Relaxed structures from a DFT study of interstitial H near the interface of amorphous HfO2 on amorphous SiO2

They can include metastable forms and reference structures, such as a clean host or a free molecule. Learned potentials proposed many of the starting structures, and made any amorphous part.

A periodic cell (HHf40O150Si35, charge +1), relaxed in r2SCAN:
226
Lattice="11 0 0 0 11 0 0 0 24.3671" pbc="T T T"
O 7.111 3.784 0.089
Si 7.998 2.416 0.195
Hf 8.064 7.4 0.168
Hf 3.401 10.8 0.197
H 1.012 0.933 0.467
O 1.287 3.331 0.526
O 0.884 8.861 0.653
O 6.953 1.343 0.902
Hf 4.323 7.633 0.896
O 9.32 2.804 1.11
O 1.566 0.538 1.171
Hf 10.625 4.601 1.177
O 6.23 8.06 1.191
O 9.081 8.795 1.405
Hf 7.207 10.107 1.462
Hf 10.695 10.409 1.54
O 8.733 5.96 1.603
O 4.026 0.931 1.831
O 3.463 9.411 1.829
O 8.868 0.198 1.921
Hf 2.483 2.351 2.029
O 0.672 5.857 2.29
O 4.181 3.462 2.498
O 3.44 6.77 2.48
Hf 5.69 1.963 2.692
O 5.842 10.807 2.925
O 7.338 3.056 3.001
O 10.956 1.02 3.053
O 0.152 9.106 3.054
Hf 9.191 1.874 3.151
O 9.79 4.12 3.243
Hf 1.591 7.624 3.247
O 1.33 3.356 3.3
Hf 7.902 5 3.268
O 7.505 9.085 3.265
Hf 9.281 8.208 3.407
Hf 3.748 10.505 3.512
Hf 4.056 5.199 3.727
O 6.001 5.571 3.659
O 2.515 1.058 3.781
Hf 0.363 4.955 4.349
O 8.127 0.58 4.369
O 8.348 6.649 4.429
O 10.9 7.064 4.407
O 2.76 8.79 4.419
O 5.261 1.681 4.588
O 2.178 5.966 4.578
Hf 6.685 10.034 4.858
Hf 1.081 1.876 4.951
O 9.984 2.299 5.169
O 4.701 10.168 5.221
O 3.876 3.887 5.277
O 9.226 9.069 5.286
O 7.64 4.411 5.479
O 6.138 8.133 5.47
O 4.462 6.28 5.572
O 0.285 0.109 5.734
O 1.287 3.818 5.753
Hf 6.544 6.19 5.808
Hf 9.195 0.29 6.074
O 10.182 5.271 6.05
Hf 4.107 8.37 6.134
Hf 9.816 7.28 6.224
Hf 4.429 2.203 6.337
O 2.414 1.613 6.57
Hf 9.093 3.579 6.612
Hf 2.737 5.129 6.579
O 7.285 10.612 6.696
O 8.373 1.791 7.143
O 8.061 6.807 7.11
O 0.464 7.995 7.113
O 2.768 9.71 7.336
Hf 0.804 10.03 7.303
O 3.127 7.006 7.418
O 4.874 0.554 7.518
O 5.918 2.878 7.567
O 9.766 10.275 7.77
O 3.425 3.659 7.897
O 5.072 8.723 7.886
O 10.98 3.042 7.966
O 1.261 5.46 8.02
O 5.857 5.762 8.02
Hf 6.753 0.963 8.217
Hf 1.81 2.225 8.475
O 8.775 4.215 8.513
O 0.846 0.471 8.71
Hf 1.675 7.369 8.793
Hf 4.021 10.325 8.94
Hf 7.806 6.034 8.987
Hf 5.11 3.992 9.22
Hf 10.819 4.602 9.238
O 9.806 6.472 9.251
Hf 4.899 7.355 9.341
O 3.312 1.257 9.475
O 0.434 8.922 9.537
O 8.423 1.126 9.637
O 3.182 8.462 9.649
O 6.085 10.435 9.58
Hf 10.045 10.818 9.743
O 6.929 7.593 9.811
O 3.795 5.759 9.879
O 5.961 2.194 10.02
O 1.38 3.496 10.241
O 6.842 4.635 10.193
O 1.077 6.245 10.496
Hf 7.966 2.921 10.562
O 9.054 9.253 10.639
O 9.842 3.686 10.891
Hf 10.421 7.678 10.885
O 3.987 3.619 10.983
Hf 7.046 9.348 11
O 10.802 0.87 11.177
O 3.881 10.562 11.241
O 5.115 8.311 11.281
Hf 4.186 1.647 11.372
Hf 2.594 5.04 11.444
Hf 0.273 2.591 11.894
O 8.993 6.633 11.893
O 7.359 10.902 12.133
Si 4.18 9.292 12.197
O 2.37 1.874 12.321
O 7.834 2.454 12.424
O 0.367 7.952 12.555
O 5.425 1.546 12.881
O 1.05 4.345 12.941
Si 6.997 1.191 13.029
O 3.499 5.898 12.972
O 7.28 8.212 12.967
O 2.942 8.683 13.031
Si 8.417 7.062 13.321
O 5.237 9.744 13.378
Si 1.869 1.436 13.84
O 0.339 1.916 13.78
O 2.018 10.867 14.009
Si 0.081 7.644 14.106
Si 6.178 8.673 14.137
O 9.669 4.179 14.243
O 7.733 5.88 14.176
Si 4.333 6.045 14.346
O 9.476 7.819 14.294
Si 0.266 4.587 14.396
O 5.367 7.314 14.38
Si 2.334 9.357 14.392
O 7.455 0.917 14.553
O 5.087 4.622 14.582
O 0.461 6.169 14.6
O 2.82 2.2 14.875
O 0.989 8.671 14.946
Si 8.434 4.771 15.142
O 7.055 9.386 15.292
O 3.425 9.311 15.583
O 7.245 3.824 15.742
O 3.479 6.306 15.718
Si 7.654 10.865 15.741
O 0.732 3.917 15.788
Si 5.626 3.935 15.956
O 4.961 2.486 16.272
O 9.187 10.919 16.292
Si 3.41 2.035 16.371
O 9.18 5.445 16.41
O 0.297 1.476 16.833
O 3.11 0.544 16.887
O 6.769 0.313 17.008
Si 0.901 2.986 17.094
Si 3.357 9.973 17.057
O 5.096 4.865 17.197
Si 4.228 6.249 17.166
O 2.503 2.953 17.356
O 5.352 7.397 17.383
Si 10.013 0.693 17.463
O 4.737 9.858 17.816
Si 8.966 5.746 17.975
O 2.33 9.127 17.977
O 7.665 6.62 18.168
Si 6.16 10.425 18.189
O 9.151 1.841 18.252
O 3.131 6.547 18.323
O 0.162 3.516 18.444
O 10.234 6.559 18.542
Si 6.474 7.582 18.536
O 7.041 9.102 18.516
O 10.428 10.636 18.63
O 8.717 4.379 18.795
Si 2.609 7.924 19.038
Si 9.702 3.141 19.064
O 6.004 0.346 19.485
O 1.252 7.608 19.796
Si 10.704 7.248 19.914
O 5.928 7.175 20.013
Si 9.911 10.23 20.112
O 3.661 8.433 20.18
O 9.899 8.623 20.239
O 8.438 10.803 20.414
Si 7.051 0.579 20.665
O 9.722 2.899 20.686
O 7.246 2.162 20.803
Si 4.759 7.611 21.041
O 10.506 6.205 21.148
O 10.883 10.903 21.237
Si 8.405 2.904 21.64
O 3.994 6.332 21.673
O 6.378 0.029 22.017
O 7.875 4.382 22.01
O 5.446 8.546 22.201
O 1.054 1.908 22.587
Si 0.449 0.38 22.65
O 2.647 4.178 22.717
O 5.26 4.276 22.667
Si 10.675 6.615 22.705
O 1.043 7.544 22.723
Si 3.936 5.201 22.836
Si 6.184 9.766 22.96
O 1.757 10.339 22.982
O 8.567 2.092 23.059
Si 6.748 4.69 23.142
O 9.448 7.511 23.184
Si 2.047 2.871 23.455
O 6.821 6.226 23.549
Si 1.609 8.744 23.606
O 10.745 5.36 23.745
O 3.221 8.666 23.842
O 7.528 9.375 23.779
O 10.558 0.182 23.968
O 3.181 1.877 24.076
O 5.301 10.326 24.233
O 3.958 5.961 24.261

A periodic cell (HHf40O150Si35, charge +1), relaxed in r2SCAN:
226
Lattice="11 0 0 0 11 0 0 0 24.3671" pbc="T T T"
O 6.997 3.743 0.07
Si 7.915 2.42 0.23
Hf 8.061 7.374 0.166
Hf 3.322 10.808 0.211
O 1.219 3.26 0.538
O 0.668 8.87 0.45
O 6.933 1.302 0.93
Hf 4.318 7.65 0.903
O 1.584 0.34 1.133
O 9.267 2.822 1.074
Hf 10.587 4.629 1.155
O 6.241 8.024 1.224
O 9.037 8.74 1.426
O 8.724 5.849 1.51
Hf 7.222 10.088 1.493
Hf 10.822 10.425 1.487
O 8.972 0.199 1.862
O 3.945 0.899 1.867
O 3.374 9.304 1.889
Hf 2.194 2.109 2.078
O 0.653 5.867 2.28
O 4.111 3.386 2.524
O 3.446 6.725 2.473
Hf 5.614 1.971 2.705
O 0.109 1.29 2.868
O 5.804 10.796 2.93
O 7.344 3.02 2.974
O 0.212 9.153 2.995
Hf 9.213 1.892 3.111
O 9.799 4.111 3.228
Hf 7.89 4.977 3.242
Hf 1.657 7.618 3.261
O 7.529 9.139 3.303
O 1.428 3.412 3.405
Hf 9.315 8.262 3.423
Hf 3.712 10.461 3.52
O 5.975 5.51 3.644
Hf 4.017 5.103 3.685
O 2.489 0.986 3.901
O 8.185 0.575 4.33
Hf 0.369 4.978 4.34
O 8.348 6.667 4.344
O 10.921 7.106 4.404
O 2.746 8.764 4.488
O 5.317 1.689 4.629
O 2.187 5.971 4.576
Hf 6.657 10.087 4.862
Hf 1.112 1.958 5.034
O 10.001 2.312 5.156
O 4.675 10.178 5.234
O 3.869 3.885 5.311
O 9.276 9.091 5.303
O 7.652 4.427 5.447
O 6.144 8.162 5.454
O 4.468 6.288 5.58
O 0.287 0.146 5.713
O 1.274 3.879 5.817
Hf 6.535 6.211 5.754
O 10.175 5.299 6.029
Hf 9.2 0.318 6.073
Hf 9.836 7.302 6.232
Hf 4.12 8.369 6.153
Hf 4.446 2.214 6.36
O 2.421 1.647 6.621
Hf 9.095 3.604 6.596
Hf 2.753 5.154 6.597
O 7.29 10.646 6.687
O 8.376 1.819 7.137
O 8.058 6.814 7.073
O 0.471 8.028 7.13
Hf 0.817 10.068 7.282
O 2.772 9.725 7.356
O 4.886 0.567 7.534
O 3.147 7.023 7.453
O 5.926 2.899 7.584
O 9.78 10.309 7.77
O 3.428 3.688 7.929
O 5.084 8.747 7.899
O 10.986 3.057 7.984
O 1.258 5.498 8.033
O 5.849 5.78 8.033
Hf 6.765 0.986 8.232
Hf 1.815 2.254 8.518
O 8.784 4.248 8.49
O 0.861 0.484 8.711
Hf 1.674 7.404 8.81
Hf 7.797 6.053 8.961
Hf 4.027 10.341 8.953
Hf 5.112 4.014 9.239
Hf 10.816 4.632 9.236
O 9.799 6.502 9.245
Hf 4.902 7.37 9.345
O 3.32 1.275 9.489
O 8.429 1.145 9.642
O 0.428 8.947 9.566
O 6.098 10.455 9.589
O 3.186 8.484 9.666
Hf 10.064 10.826 9.746
O 6.935 7.61 9.81
O 3.8 5.781 9.91
O 5.962 2.214 10.035
O 6.858 4.652 10.191
O 1.375 3.531 10.264
O 1.071 6.27 10.506
Hf 7.964 2.934 10.577
O 9.055 9.277 10.656
O 9.831 3.718 10.894
Hf 10.408 7.688 10.896
O 3.982 3.639 11.001
Hf 7.048 9.363 11.007
O 10.807 0.911 11.166
O 3.884 10.579 11.246
O 5.119 8.326 11.287
Hf 4.17 1.667 11.384
Hf 2.591 5.066 11.457
Hf 0.257 2.628 11.907
O 8.974 6.646 11.896
Si 4.171 9.302 12.196
O 7.342 10.909 12.16
O 2.353 1.89 12.329
O 7.829 2.461 12.438
O 0.349 7.932 12.574
O 5.408 1.57 12.889
Si 6.975 1.207 13.04
O 1.045 4.362 12.97
O 3.49 5.915 12.995
O 7.264 8.218 12.982
O 2.919 8.695 13.011
Si 8.397 7.061 13.327
O 5.213 9.748 13.392
Si 1.845 1.441 13.842
O 0.32 1.934 13.789
O 1.979 10.87 13.998
Si 0.06 7.635 14.127
Si 6.16 8.682 14.147
O 7.714 5.868 14.168
O 9.662 4.179 14.26
O 9.454 7.808 14.311
Si 0.258 4.588 14.426
Si 4.326 6.05 14.367
O 5.359 7.32 14.408
Si 2.306 9.361 14.373
O 7.387 0.946 14.578
O 5.074 4.622 14.593
O 0.445 6.17 14.646
O 2.802 2.187 14.886
O 0.969 8.675 14.949
Si 8.414 4.767 15.142
O 7.034 9.405 15.301
O 3.405 9.313 15.556
O 7.232 3.811 15.74
O 3.476 6.3 15.745
Si 7.644 10.879 15.738
O 0.714 3.915 15.824
Si 5.615 3.918 15.957
O 9.203 10.956 16.199
O 4.959 2.462 16.264
Si 3.407 2.019 16.374
O 9.137 5.448 16.418
O 0.312 1.46 16.842
O 3.108 0.532 16.9
Si 3.366 9.959 17.034
O 6.845 0.3 17.072
Si 0.909 2.971 17.116
O 5.081 4.832 17.209
Si 4.22 6.22 17.192
Si 10.001 0.682 17.414
O 2.512 2.943 17.365
O 5.35 7.358 17.43
O 4.777 9.836 17.731
Si 8.957 5.725 17.989
O 2.356 9.113 17.97
O 9.16 1.819 18.246
O 7.645 6.562 18.25
Si 6.177 10.383 18.198
O 3.122 6.521 18.347
O 0.183 3.472 18.488
O 10.226 6.565 18.514
O 10.333 10.556 18.538
Si 6.462 7.542 18.589
O 7.042 9.057 18.551
O 8.746 4.353 18.811
Si 2.607 7.913 19.039
Si 9.711 3.103 19.08
O 5.972 0.267 19.517
O 1.236 7.616 19.778
Si 10.693 7.24 19.893
O 5.907 7.158 20.069
Si 9.882 10.212 20.051
O 3.653 8.436 20.183
O 9.892 8.614 20.246
O 8.429 10.783 20.464
Si 7.009 0.516 20.702
O 9.682 2.834 20.704
O 7.194 2.105 20.835
O 10.473 6.179 21.108
Si 4.719 7.598 21.073
O 10.938 10.964 21.053
Si 8.362 2.85 21.648
O 3.914 6.331 21.674
O 7.854 4.323 22.038
O 6.333 10.985 22.061
O 5.392 8.514 22.257
Si 0.524 0.409 22.464
O 1.051 1.937 22.511
O 5.216 4.291 22.62
O 1.046 7.499 22.633
Si 10.663 6.586 22.666
O 2.611 4.173 22.778
Si 3.89 5.205 22.847
O 1.699 10.322 22.881
Si 6.138 9.729 23.024
O 8.521 2.019 23.092
Si 6.696 4.68 23.128
O 9.44 7.478 23.166
H 9.6 0.73 23.508
Si 2.021 2.842 23.487
O 6.808 6.21 23.53
Si 1.553 8.727 23.511
O 10.403 0.186 23.678
O 10.762 5.336 23.703
O 7.52 9.364 23.795
O 3.136 8.68 23.864
O 3.154 1.806 24.011
O 3.959 5.985 24.256
O 5.269 10.235 24.323

A periodic cell (HHf40O150Si35, charge +1), relaxed in r2SCAN:
226
Lattice="11 0 0 0 11 0 0 0 24.3671" pbc="T T T"
O 7.068 3.65 0.07
Hf 7.98 7.321 0.126
Si 8.057 2.356 0.179
Hf 3.341 10.789 0.26
O 0.938 8.591 0.487
H 0.855 1.024 0.639
O 1.185 3.278 0.56
O 7.106 1.221 0.933
Hf 4.306 7.594 0.927
O 9.363 2.796 1.079
Hf 10.579 4.686 1.13
Hf 10.629 9.996 1.116
O 1.34 0.406 1.212
O 6.217 8.049 1.212
O 8.677 5.798 1.424
O 9.041 8.673 1.395
Hf 7.289 10.11 1.507
O 3.921 0.895 1.898
O 3.357 9.366 1.853
O 9.185 0.162 1.968
Hf 2.346 2.343 2.169
O 0.554 6.01 2.261
O 4.329 3.342 2.463
O 3.417 6.771 2.515
Hf 5.739 1.931 2.715
O 0.196 9.139 2.927
O 5.82 10.773 2.887
O 7.473 2.954 2.994
Hf 9.337 1.907 3.117
O 0.383 1.965 3.116
O 2.034 4.042 3.147
O 9.847 4.17 3.219
Hf 7.878 4.958 3.194
Hf 1.637 7.678 3.258
O 7.577 9.165 3.294
Hf 9.35 8.287 3.5
Hf 3.7 10.516 3.541
Hf 3.896 5.042 3.638
O 5.965 5.458 3.579
O 2.571 1.127 3.961
O 8.227 0.562 4.333
Hf 0.415 5.044 4.276
O 8.332 6.657 4.273
O 10.915 7.137 4.457
O 2.73 8.859 4.468
O 5.394 1.666 4.632
O 2.166 6.103 4.677
Hf 6.668 10.115 4.852
Hf 1.07 1.871 5.133
O 9.961 2.257 5.224
O 4.685 10.206 5.23
O 3.922 3.904 5.323
O 7.649 4.42 5.404
O 6.144 8.186 5.404
O 9.274 9.054 5.367
O 4.475 6.315 5.54
O 1.303 3.828 5.639
Hf 6.523 6.219 5.627
O 0.281 0.091 5.767
O 10.205 5.272 6.01
Hf 9.178 0.321 6.115
Hf 4.12 8.383 6.132
Hf 4.458 2.208 6.348
Hf 9.859 7.254 6.298
Hf 9.069 3.61 6.565
Hf 2.773 5.171 6.57
O 2.455 1.63 6.67
O 7.277 10.653 6.686
O 8.024 6.76 7.02
O 0.507 7.997 7.145
O 8.357 1.829 7.172
O 2.768 9.723 7.357
Hf 0.801 10.026 7.374
O 4.893 0.571 7.535
O 3.201 7.007 7.464
O 5.921 2.903 7.582
O 9.759 10.308 7.815
O 0.035 3.057 7.938
O 3.428 3.692 7.927
O 5.093 8.753 7.872
O 1.278 5.48 7.986
O 5.822 5.765 8.07
Hf 6.755 1.002 8.25
Hf 1.842 2.244 8.548
O 8.801 4.239 8.477
O 0.852 0.491 8.76
Hf 1.716 7.369 8.812
Hf 7.786 6.04 8.925
Hf 4.04 10.335 8.95
O 9.812 6.519 9.141
Hf 5.108 4.021 9.229
Hf 10.827 4.622 9.198
Hf 4.913 7.364 9.313
O 3.347 1.263 9.503
O 0.461 8.934 9.533
O 6.106 10.45 9.585
O 8.435 1.16 9.663
O 3.203 8.488 9.658
O 6.952 7.616 9.77
Hf 10.042 10.86 9.781
O 3.772 5.8 9.91
O 5.974 2.216 10.034
O 6.868 4.653 10.188
O 1.382 3.523 10.259
O 1.053 6.236 10.47
Hf 7.975 2.953 10.586
O 9.069 9.271 10.644
Hf 10.412 7.678 10.839
O 9.85 3.723 10.875
O 3.994 3.64 10.999
Hf 7.055 9.348 10.993
O 10.8 0.905 11.22
O 5.135 8.314 11.271
O 3.911 10.574 11.255
Hf 4.197 1.663 11.392
Hf 2.603 5.06 11.456
O 8.975 6.623 11.818
Hf 0.268 2.636 11.912
O 7.366 10.898 12.143
Si 4.195 9.288 12.192
O 2.371 1.892 12.321
O 7.853 2.455 12.443
O 0.363 7.901 12.518
O 5.439 1.555 12.893
O 7.276 8.188 12.944
Si 7.008 1.189 13.035
O 1.076 4.364 12.957
O 3.514 5.908 12.989
O 2.939 8.684 13.004
Si 8.409 7.023 13.26
O 5.242 9.722 13.39
Si 1.873 1.44 13.835
O 0.353 1.947 13.797
O 2.009 10.868 13.982
O 7.731 5.817 14.086
Si 0.073 7.623 14.076
Si 6.197 8.654 14.133
O 9.704 4.168 14.238
O 9.465 7.767 14.245
Si 0.294 4.591 14.415
Si 4.354 6.029 14.359
O 5.397 7.293 14.408
Si 2.317 9.356 14.361
O 7.438 0.914 14.565
O 5.095 4.596 14.576
O 0.478 6.174 14.622
O 2.844 2.171 14.877
O 0.958 8.684 14.898
Si 8.434 4.75 15.095
O 7.091 9.371 15.274
O 3.4 9.29 15.556
O 7.264 3.787 15.702
O 3.506 6.277 15.738
Si 7.701 10.844 15.722
O 0.762 3.93 15.811
Si 5.648 3.891 15.936
O 9.26 10.925 16.186
O 4.999 2.433 16.252
Si 3.445 1.995 16.366
O 9.132 5.477 16.358
O 0.359 1.464 16.797
O 3.133 0.511 16.897
Si 3.392 9.937 17.036
O 6.898 0.255 17.053
Si 0.955 2.97 17.092
O 5.126 4.809 17.189
Si 4.255 6.191 17.182
O 2.557 2.934 17.349
Si 10.069 0.666 17.389
O 5.373 7.339 17.424
O 4.813 9.825 17.716
Si 8.971 5.707 17.94
O 2.403 9.081 17.986
O 9.22 1.79 18.226
O 7.669 6.542 18.246
Si 6.217 10.36 18.188
O 3.159 6.478 18.343
O 0.224 3.471 18.457
O 10.251 6.525 18.472
O 10.451 10.554 18.509
Si 6.481 7.511 18.59
O 7.058 9.026 18.566
O 8.763 4.315 18.723
Si 9.751 3.095 19.041
Si 2.638 7.864 19.041
O 6.034 0.266 19.493
O 1.254 7.55 19.747
Si 10.701 7.214 19.85
Si 9.973 10.2 20.014
O 5.919 7.099 20.059
O 3.662 8.367 20.214
O 9.916 8.598 20.175
O 8.524 10.804 20.38
Si 7.107 0.524 20.648
O 9.741 2.884 20.667
O 7.275 2.112 20.78
O 0.045 10.875 21.047
O 10.43 6.188 21.087
Si 4.762 7.557 21.09
Si 8.425 2.861 21.621
O 3.987 6.293 21.749
O 7.846 4.317 22.013
O 6.463 10.986 22.016
O 5.478 8.518 22.212
Si 0.494 0.285 22.525
O 1.045 7.525 22.526
O 1.009 1.838 22.621
Si 10.658 6.612 22.633
O 5.209 4.185 22.684
O 2.607 4.122 22.787
Si 3.906 5.136 22.893
O 1.806 10.273 22.938
O 8.619 2.05 23.039
Si 6.162 9.767 22.984
Si 6.705 4.583 23.14
O 9.437 7.488 23.192
Si 1.708 8.637 23.45
Si 1.972 2.821 23.519
O 6.76 6.128 23.536
O 10.797 5.368 23.672
O 10.457 10.894 23.684
O 3.283 8.586 23.799
O 7.492 9.368 23.839
O 3.081 1.812 24.15
O 5.224 10.364 24.191
O 3.955 5.895 24.323

A periodic cell (HHf40O150Si35, charge +1), relaxed in r2SCAN:
226
Lattice="11 0 0 0 11 0 0 0 24.3671" pbc="T T T"
O 7.038 3.701 0.047
Si 7.978 2.376 0.188
Hf 8.049 7.361 0.158
Hf 3.329 10.772 0.174
O 1.293 3.202 0.52
O 0.798 8.755 0.575
O 6.995 1.27 0.911
Hf 4.329 7.615 0.903
O 9.302 2.795 1.076
O 1.626 0.312 1.153
Hf 10.545 4.621 1.171
O 6.245 8.004 1.222
O 9.028 8.714 1.418
Hf 10.815 10.43 1.424
O 8.738 5.805 1.484
Hf 7.237 10.091 1.48
O 3.936 0.949 1.799
O 3.442 9.299 1.855
O 8.977 0.151 1.97
Hf 2.15 2.065 2.142
O 0.648 5.84 2.28
O 4.121 3.397 2.539
O 3.435 6.714 2.462
Hf 5.616 1.977 2.692
O 0.13 1.312 2.844
O 5.793 10.814 2.908
O 7.355 3.013 2.963
O 0.195 9.151 3.006
Hf 9.214 1.878 3.12
O 9.797 4.107 3.239
Hf 1.618 7.624 3.219
Hf 7.89 4.969 3.25
O 7.516 9.156 3.307
O 1.427 3.409 3.438
Hf 9.315 8.301 3.43
Hf 3.714 10.45 3.49
O 5.976 5.516 3.641
Hf 4.011 5.108 3.687
O 2.5 0.975 3.928
O 8.344 6.68 4.332
O 8.163 0.599 4.367
Hf 0.371 4.979 4.35
O 10.909 7.103 4.396
O 2.753 8.757 4.44
O 5.328 1.699 4.621
O 2.181 5.972 4.577
Hf 6.647 10.114 4.858
Hf 1.118 1.961 5.07
O 10.008 2.307 5.163
O 4.66 10.186 5.215
O 3.869 3.887 5.319
O 9.274 9.105 5.321
O 7.655 4.431 5.436
O 6.138 8.178 5.45
O 4.471 6.294 5.578
O 0.288 0.147 5.732
Hf 6.536 6.232 5.733
O 1.273 3.881 5.838
O 10.174 5.298 6.036
Hf 9.198 0.312 6.088
Hf 4.109 8.375 6.138
Hf 9.834 7.303 6.226
Hf 4.456 2.216 6.356
O 2.431 1.649 6.636
Hf 9.089 3.603 6.592
Hf 2.754 5.155 6.6
O 7.285 10.642 6.697
O 8.378 1.819 7.149
O 8.056 6.811 7.068
O 0.465 8.023 7.136
O 2.77 9.726 7.348
Hf 0.813 10.062 7.297
O 3.141 7.028 7.447
O 4.888 0.567 7.533
O 5.931 2.897 7.588
O 9.778 10.309 7.789
O 3.432 3.69 7.938
O 5.08 8.745 7.889
O 10.992 3.047 7.994
O 1.26 5.495 8.041
O 5.844 5.78 8.043
Hf 6.767 0.981 8.236
Hf 1.823 2.251 8.532
O 8.789 4.247 8.486
O 0.87 0.478 8.726
Hf 1.676 7.399 8.814
Hf 4.029 10.338 8.948
Hf 7.796 6.048 8.956
Hf 5.114 4.013 9.241
Hf 10.817 4.627 9.238
O 9.796 6.496 9.256
Hf 4.907 7.37 9.337
O 3.33 1.272 9.497
O 0.43 8.94 9.574
O 6.099 10.448 9.591
O 8.43 1.138 9.653
O 3.189 8.485 9.664
O 6.94 7.609 9.807
Hf 10.067 10.822 9.761
O 3.8 5.784 9.914
O 5.965 2.21 10.043
O 6.865 4.646 10.193
O 1.38 3.529 10.274
O 1.074 6.265 10.511
Hf 7.967 2.928 10.585
O 9.06 9.27 10.668
O 9.835 3.713 10.898
Hf 10.41 7.678 10.903
O 3.987 3.637 11.006
Hf 7.051 9.356 11.008
O 10.809 0.908 11.181
O 5.125 8.32 11.288
O 3.893 10.576 11.253
Hf 4.185 1.662 11.39
Hf 2.597 5.065 11.457
Hf 0.262 2.627 11.912
O 8.98 6.636 11.908
Si 4.179 9.296 12.198
O 7.344 10.901 12.165
O 2.361 1.881 12.332
O 7.835 2.453 12.447
O 0.357 7.909 12.584
O 5.417 1.562 12.904
Si 6.985 1.197 13.05
O 1.053 4.355 12.982
O 3.496 5.907 13.001
O 7.272 8.211 12.99
O 2.925 8.687 13.009
Si 8.404 7.053 13.337
O 5.218 9.739 13.399
Si 1.851 1.429 13.84
O 0.328 1.929 13.796
O 1.978 10.858 14.002
Si 0.066 7.619 14.136
O 7.724 5.859 14.183
Si 6.167 8.674 14.152
O 9.672 4.165 14.268
O 9.462 7.797 14.323
Si 0.267 4.575 14.436
Si 4.336 6.039 14.369
O 5.368 7.309 14.41
Si 2.31 9.348 14.372
O 7.415 0.931 14.585
O 5.086 4.61 14.592
O 0.448 6.156 14.667
O 2.808 2.168 14.891
O 0.977 8.662 14.954
Si 8.421 4.75 15.148
O 7.039 9.395 15.31
O 3.41 9.297 15.555
O 7.242 3.789 15.738
O 0.72 3.897 15.837
O 3.492 6.284 15.751
Si 7.647 10.869 15.754
Si 5.624 3.898 15.952
O 4.973 2.439 16.253
O 9.199 10.937 16.251
Si 3.424 1.996 16.371
O 9.14 5.415 16.436
O 3.128 0.511 16.907
O 0.322 1.44 16.86
Si 3.37 9.935 17.035
O 6.824 0.294 17.074
Si 0.932 2.948 17.119
O 5.089 4.801 17.211
Si 4.246 6.2 17.192
O 2.533 2.92 17.368
O 5.398 7.319 17.412
Si 10.025 0.652 17.451
O 4.776 9.792 17.741
Si 8.983 5.696 18.006
O 2.352 9.095 17.97
Si 6.171 10.365 18.201
O 9.202 1.787 18.309
O 7.693 6.554 18.294
O 3.155 6.515 18.35
O 0.227 3.449 18.509
O 10.276 6.508 18.517
O 7.054 9.046 18.533
Si 6.489 7.526 18.586
O 10.385 10.53 18.573
O 8.777 4.323 18.839
Si 2.625 7.901 19.041
Si 9.758 3.089 19.102
O 5.957 0.248 19.522
O 1.262 7.587 19.794
Si 10.724 7.192 19.899
O 5.916 7.148 20.057
Si 9.868 10.15 20.059
O 3.665 8.433 20.182
O 9.899 8.553 20.241
O 8.398 10.702 20.401
Si 7.029 0.503 20.678
O 7.294 2.087 20.745
O 9.783 2.86 20.757
O 10.51 6.127 21.112
Si 4.738 7.601 21.067
O 10.85 10.911 21.134
Si 8.381 2.859 21.64
O 3.943 6.323 21.67
H 0.276 2.397 21.844
O 7.822 4.328 21.981
O 6.376 0.016 22.064
O 5.421 8.536 22.224
O 0.876 1.92 22.476
Si 0.35 0.199 22.616
O 5.207 4.254 22.637
O 2.601 4.142 22.716
Si 10.677 6.522 22.678
O 1.058 7.433 22.68
Si 3.893 5.19 22.833
O 1.67 10.236 22.89
O 8.56 2.056 23.048
Si 6.161 9.746 23.008
Si 6.698 4.648 23.125
O 9.454 7.411 23.176
Si 2.054 2.83 23.475
O 6.789 6.178 23.541
Si 1.585 8.648 23.566
O 3.099 1.649 23.708
O 10.768 5.244 23.681
O 3.188 8.642 23.832
O 7.525 9.334 23.782
O 10.4 0.044 23.854
O 3.918 5.944 24.251
O 5.292 10.255 24.301
